Relaxed structures: Fm-3m Pd(100) on Pnma Ca2GeO4(010)

8 cells of Pd(100) on 1 of Ca2GeO4(010), with [011] along [001]; the film is strained by +3.0% and −5.0% in the plane and +1.6% along its normal. The learned potential PET-MAD placed the film on the substrate, for up to three pairs of terminations. DFT then relaxed up to 6 Å on each side of the interface, with the rest of the substrate held and the rest of the film rigid, and the same atoms of each slab alone.

The strained slab of Fm-3m Pd(100) alone (Pd48), relaxed in r2SCAN+rVV10:
48
Lattice="5.2371 0 0 0 11.3542 0 0 0 23.04" pbc="T T F"
Pd 1.351 0.123 6.626
Pd 3.969 0.122 6.623
Pd 1.355 2.963 6.624
Pd 3.974 2.954 6.624
Pd 1.35 5.801 6.623
Pd 3.968 5.795 6.625
Pd 1.352 8.636 6.624
Pd 3.971 8.639 6.624
Pd 0.04 1.539 8.575
Pd 2.658 1.54 8.575
Pd 0.04 4.379 8.574
Pd 2.659 4.378 8.573
Pd 0.04 7.217 8.575
Pd 2.659 7.217 8.573
Pd 0.039 10.056 8.575
Pd 2.658 10.055 8.575
Pd 1.348 0.119 10.538
Pd 3.966 0.119 10.539
Pd 1.35 2.958 10.537
Pd 3.968 2.957 10.539
Pd 1.348 5.796 10.539
Pd 3.966 5.795 10.537
Pd 1.349 8.634 10.539
Pd 3.967 8.634 10.537
Pd 0.038 1.536 12.498
Pd 2.657 1.536 12.498
Pd 0.038 4.375 12.498
Pd 2.657 4.375 12.498
Pd 0.038 7.213 12.498
Pd 2.657 7.213 12.498
Pd 0.038 10.052 12.498
Pd 2.657 10.052 12.498
Pd 1.343 0.113 14.464
Pd 3.962 0.113 14.464
Pd 1.343 2.951 14.464
Pd 3.962 2.951 14.464
Pd 1.343 5.79 14.464
Pd 3.962 5.79 14.464
Pd 1.343 8.628 14.464
Pd 3.962 8.628 14.464
Pd 0.034 1.533 16.417
Pd 2.653 1.533 16.417
Pd 0.034 4.372 16.417
Pd 2.653 4.372 16.417
Pd 0.034 7.21 16.417
Pd 2.653 7.21 16.417
Pd 0.034 10.049 16.417
Pd 2.653 10.049 16.417
